Relaxed crystal structures

Pb2YTaO6 (C2/c), relaxed in r2SCAN:
{"group": "C2/c", "cell": {"a": 10.225, "b": 5.858, "c": 10.21, "beta": 108.39}, "sites": [["Pb", "8f", 0.1326, 0.215, 0.6263], ["Y", "4e", 0, 0.2497, 0.25], ["Ta", "4c", 0.25, 0.25, 0], ["O", "8f", 0.0973, 0.2031, 0.0811], ["O", "8f", 0.1516, 0.0386, 0.8475], ["O", "8f", 0.1582, 0.4828, 0.3853]]}

Pb2YSbO6 (P21/c), relaxed in r2SCAN:
{"group": "P2_1/n", "cell": {"a": 5.898, "b": 5.856, "c": 8.297, "beta": 90.27}, "sites": [["Pb", "4e", 0.9923, 0.0152, 0.2548], ["Y", "2c", 0, 0.5, 0], ["Sb", "2b", 0.5, 0, 0], ["O", "4e", 0.072, 0.4937, 0.2655], ["O", "4e", 0.6977, 0.2722, 0.0359], ["O", "4e", 0.2364, 0.206, 0.9582]]}

Pb2YSbO6 (R3), relaxed in HSEsol:
{"group": "R3", "cell": {"a": 5.84, "c": 14.416}, "sites": [["Pb", "3a", 0, 0, 0.271], ["Pb", "3a", 0, 0, 0.7701], ["Y", "3a", 0, 0, -0.0004], ["Sb", "3a", 0, 0, 0.4945], ["O", "9b", 0.1307, 0.3689, 0.0735], ["O", "9b", 0.8775, 0.6611, 0.8979]]}

Pb2YNbO6 (C2/c), relaxed in r2SCAN:
{"group": "C2/c", "cell": {"a": 10.224, "b": 5.855, "c": 10.212, "beta": 108.34}, "sites": [["Pb", "8f", 0.1326, 0.2154, 0.6258], ["Y", "4e", 0, 0.2493, 0.25], ["Nb", "4c", 0.25, 0.25, 0], ["O", "8f", 0.0964, 0.202, 0.0805], ["O", "8f", 0.152, 0.0392, 0.847], ["O", "8f", 0.1586, 0.4813, 0.3855]]}

Pb2YSbO6 (P21/c), relaxed in r2SCAN:
{"group": "P2_1/c", "cell": {"a": 8.292, "b": 5.862, "c": 11.937, "beta": 90.49}, "sites": [["Pb", "4e", 0.01, 0.7121, 0.1222], ["Pb", "4e", 0.4969, 0.7135, 0.1297], ["Y", "4e", 0.7504, 0.2417, 0.1234], ["Sb", "4e", 0.249, 0.2514, 0.1249], ["O", "4e", 0.0145, 0.2685, 0.1581], ["O", "4e", 0.4842, 0.2995, 0.0942], ["O", "4e", 0.2907, 0.044, 0.2531], ["O", "4e", 0.2765, 0.5265, 0.2256], ["O", "4e", 0.2262, 0.0002, 0.0171], ["O", "4e", 0.1999, 0.4798, 0.0027]]}

Pb2YSbO6 (C2), relaxed in r2SCAN:
{"group": "I2", "cell": {"a": 8.304, "b": 5.869, "c": 17.845, "beta": 90.23}, "sites": [["Pb", "4c", 0.2551, 0.962, 0.1683], ["Pb", "4c", 0.746, 0.9655, 0.1683], ["Pb", "4c", 0.2486, 0.5408, 0.0044], ["Y", "4c", -0.0017, 0.4875, 0.165], ["Y", "2b", 0.5, 0.0168, 0], ["Sb", "4c", 0.4977, 0.5018, 0.1673], ["Sb", "2a", 0, -0.0051, 0], ["O", "4c", 0.2625, 0.5172, 0.1884], ["O", "4c", 0.7329, 0.5482, 0.1492], ["O", "4c", 0.5308, 0.3032, 0.2561], ["O", "4c", 0.5188, 0.7836, 0.2311], ["O", "4c", 0.4769, 0.2436, 0.0979], ["O", "4c", 0.4511, 0.7205, 0.0819], ["O", "4c", 0.2354, 0.955, 0.9753], ["O", "4c", 0.0316, 0.2213, 0.0794], ["O", "4c", 0.0456, 0.7445, 0.0748]]}

Pb2YSbO6 (C2), relaxed in r2SCAN:
{"group": "C2", "cell": {"a": 10.262, "b": 5.876, "c": 14.45, "beta": 91.01}, "sites": [["Pb", "4c", 0.1736, 0.5354, 0.0821], ["Pb", "4c", 0.4934, 0.4631, 0.2536], ["Pb", "4c", 0.842, 0.4537, 0.4154], ["Y", "2a", 0, 0.0009, 0], ["Y", "4c", 0.6673, -0.0058, 0.3328], ["Sb", "4c", 0.3338, -0.0012, 0.1667], ["Sb", "2b", 0, -0.0001, 0.5], ["O", "4c", 0.156, 0.9526, 0.1101], ["O", "4c", 0.8846, 0.7108, 0.0659], ["O", "4c", 0.8884, 0.232, 0.0906], ["O", "4c", 0.5109, 0.044, 0.2238], ["O", "4c", 0.7825, 0.2858, 0.2673], ["O", "4c", 0.7798, 0.7637, 0.2433], ["O", "4c", 0.824, 0.0287, 0.4411], ["O", "4c", 0.5557, 0.2747, 0.4073], ["O", "4c", 0.551, 0.7528, 0.4132]]}

Pb2YSbO6 (C2), relaxed in r2SCAN:
{"group": "I2", "cell": {"a": 8.296, "b": 5.916, "c": 5.943, "beta": 91.36}, "sites": [["Pb", "4c", 0.2471, 0.455, 0.0181], ["Y", "2b", 0.5, 0.9942, 0], ["Sb", "2a", 0, 0.0041, 0], ["O", "4c", 0.2344, 0.0317, 0.9397], ["O", "4c", 0.0401, 0.2532, 0.2255], ["O", "4c", 0.0386, 0.7777, 0.2412]]}

Pb2YSbO6 (P2/c), relaxed in r2SCAN:
{"group": "P2/n", "cell": {"a": 8.247, "b": 5.886, "c": 5.95, "beta": 91.08}, "sites": [["Pb", "4g", 0.0022, 0.7192, 0.2336], ["Y", "2f", 0.75, 0.2307, 0.25], ["Sb", "2e", 0.25, 0.2523, 0.25], ["O", "4g", 0.0157, 0.2805, 0.3201], ["O", "4g", 0.2092, 0.0198, 0.0178], ["O", "4g", 0.2041, 0.4961, 0.0164]]}

Pb2YSbO6 (P2/c), relaxed in r2SCAN:
{"group": "P2/c", "cell": {"a": 8.293, "b": 5.868, "c": 11.912, "beta": 90.74}, "sites": [["Pb", "4g", 0.2443, 0.0406, 0.2559], ["Pb", "4g", 0.2561, 0.4745, 0.9949], ["Y", "2a", 0, 0, 0], ["Y", "2f", 0.5, 0.5056, 0.25], ["Sb", "2d", 0.5, 0, 0], ["Sb", "2e", 0, 0.4953, 0.25], ["O", "4g", 0.0369, 0.279, 0.8703], ["O", "4g", 0.0425, 0.2446, 0.3618], ["O", "4g", 0.2349, 0.4596, 0.2152], ["O", "4g", 0.2663, 0.0437, 0.03], ["O", "4g", 0.4497, 0.2135, 0.3733], ["O", "4g", 0.4808, 0.2684, 0.8975]]}
